Relaxed crystal structures

UZrN2 (R-3m), relaxed in HSE06:
{"group": "R-3m", "cell": {"a": 3.274, "c": 17.011}, "sites": [["Zr", "3a", 0, 0, 0], ["U", "3b", 0, 0, 0.5], ["N", "6c", 0, 0, 0.2582]]}

UZrN2 (R-3m), relaxed in r2SCAN:
{"group": "R-3m", "cell": {"a": 3.292, "c": 17.063}, "sites": [["Zr", "3a", 0, 0, 0], ["U", "3b", 0, 0, 0.5], ["N", "6c", 0, 0, 0.2582]]}
